Relaxed crystal structures

MgSb4O8 (P-1), relaxed in r2SCAN:
{"group": "P-1", "cell": {"a": 6.032, "b": 6.048, "c": 6.491, "alpha": 109.33, "beta": 113.71, "gamma": 102.23}, "sites": [["Sb", "1a", 0, 0, 0], ["Sb", "1f", 0.5, 0, 0.5], ["Sb", "2i", 0.3116, 0.534, 0.7514], ["Mg", "1c", 0, 0.5, 0], ["O", "2i", 0.0118, 0.6872, 0.7912], ["O", "2i", 0.0577, 0.8577, 0.2463], ["O", "2i", 0.409, 0.6351, 0.1273], ["O", "2i", 0.4116, 0.1698, 0.2051]]}

MgSb4O8 (P1), relaxed in r2SCAN:
{"group": "P1", "cell": {"a": 6.021, "b": 6.071, "c": 7.649, "alpha": 115.68, "beta": 112.8, "gamma": 101.73}, "sites": [["Sb", "1a", 0, 0, 0], ["Sb", "1a", 0.5139, 1.0551, 0.4046], ["Sb", "1a", 0.3571, 0.5175, 0.8234], ["Sb", "1a", 0.7801, 0.5153, 0.2881], ["Mg", "1a", 0.0047, 0.4952, 0.006], ["O", "1a", 0.0084, 0.6563, 0.8218], ["O", "1a", 1.0373, 0.3634, 0.2336], ["O", "1a", 0.1195, 0.923, 0.252], ["O", "1a", 1.005, 0.1445, 0.8253], ["O", "1a", 0.4386, 0.6908, 0.1595], ["O", "1a", 0.6417, 0.4094, 0.9679], ["O", "1a", 0.4691, 0.2, 0.2095], ["O", "1a", 0.6198, 0.8355, 0.8875]]}

SrBi4O8 (P-1), relaxed in r2SCAN:
{"group": "P-1", "cell": {"a": 6.993, "b": 7.012, "c": 7.056, "alpha": 121.96, "beta": 122.52, "gamma": 83.64}, "sites": [["Bi", "1a", 0, 0, 0], ["Bi", "1f", 0.5, 0, 0.5], ["Bi", "2i", 0.3345, 0.6516, 0.8202], ["Sr", "1c", 0, 0.5, 0], ["O", "2i", -0.0299, 0.6375, 0.7171], ["O", "2i", 0.0936, 0.9302, 0.2819], ["O", "2i", 0.405, 0.6119, 0.1361], ["O", "2i", 0.3601, 0.0347, 0.1274]]}

CaSb4O8 (P-1), relaxed in r2SCAN:
{"group": "P-1", "cell": {"a": 6.168, "b": 6.528, "c": 6.034, "alpha": 109.83, "beta": 113.02, "gamma": 96.11}, "sites": [["Sb", "1a", 0, 0, 0], ["Sb", "1f", 0.5, 0, 0.5], ["Sb", "2i", 0.3525, 0.598, 0.7616], ["Ca", "1c", 0, 0.5, 0], ["O", "2i", 0.0547, 0.726, 0.7773], ["O", "2i", 0.0867, 0.8796, 0.2708], ["O", "2i", 0.4278, 0.6479, 0.1385], ["O", "2i", 0.3755, 0.152, 0.1755]]}

CaBi4O8 (P-1), relaxed in r2SCAN:
{"group": "P-1", "cell": {"a": 6.493, "b": 6.635, "c": 6.486, "alpha": 112.02, "beta": 114.5, "gamma": 99.64}, "sites": [["Bi", "1a", 0, 0, 0], ["Bi", "1f", 0.5, 0, 0.5], ["Bi", "2i", 0.3288, 0.5449, 0.7352], ["Ca", "1c", 0, 0.5, 0], ["O", "2i", 0.0094, 0.684, 0.7552], ["O", "2i", 0.071, 0.8801, 0.267], ["O", "2i", 0.4186, 0.6426, 0.1466], ["O", "2i", 0.4055, 0.1771, 0.2249]]}

CaBi4O8 (P-1), relaxed in r2SCAN:
{"group": "P-1", "cell": {"a": 6.927, "b": 6.688, "c": 6.805, "alpha": 117.77, "beta": 121.17, "gamma": 92.02}, "sites": [["Bi", "1a", 0, 0, 0], ["Bi", "1f", 0.5, 0, 0.5], ["Bi", "2i", 0.3687, 0.6138, 0.769], ["Ca", "1c", 0, 0.5, 0], ["O", "2i", -0.0914, 0.6241, 0.6924], ["O", "2i", 0.0867, 0.9049, 0.2726], ["O", "2i", 0.4084, 0.5945, 0.1651], ["O", "2i", 0.3813, 0.0982, 0.1664]]}

Bi4CdO8 (P-1), relaxed in r2SCAN:
{"group": "P-1", "cell": {"a": 6.891, "b": 6.586, "c": 6.729, "alpha": 116.18, "beta": 120.4, "gamma": 93.84}, "sites": [["Bi", "1a", 0, 0, 0], ["Bi", "1f", 0.5, 0, 0.5], ["Bi", "2i", 0.3622, 0.6103, 0.7702], ["Cd", "1c", 0, 0.5, 0], ["O", "2i", -0.0891, 0.6321, 0.6946], ["O", "2i", 0.0818, 0.8888, 0.2669], ["O", "2i", 0.4172, 0.6014, 0.1667], ["O", "2i", 0.3805, 0.0977, 0.1621]]}

Bi4MgO8 (P-1), relaxed in r2SCAN:
{"group": "P-1", "cell": {"a": 6.68, "b": 6.244, "c": 6.662, "alpha": 116.06, "beta": 119.23, "gamma": 92.72}, "sites": [["Bi", "1a", 0, 0, 0], ["Bi", "1f", 0.5, 0, 0.5], ["Bi", "2i", 0.3476, 0.624, 0.7881], ["Mg", "1c", 0, 0.5, 0], ["O", "2i", -0.0713, 0.6194, 0.7212], ["O", "2i", 0.0784, 0.8762, 0.2627], ["O", "2i", 0.3894, 0.5883, 0.1378], ["O", "2i", 0.3791, 0.0659, 0.1332]]}
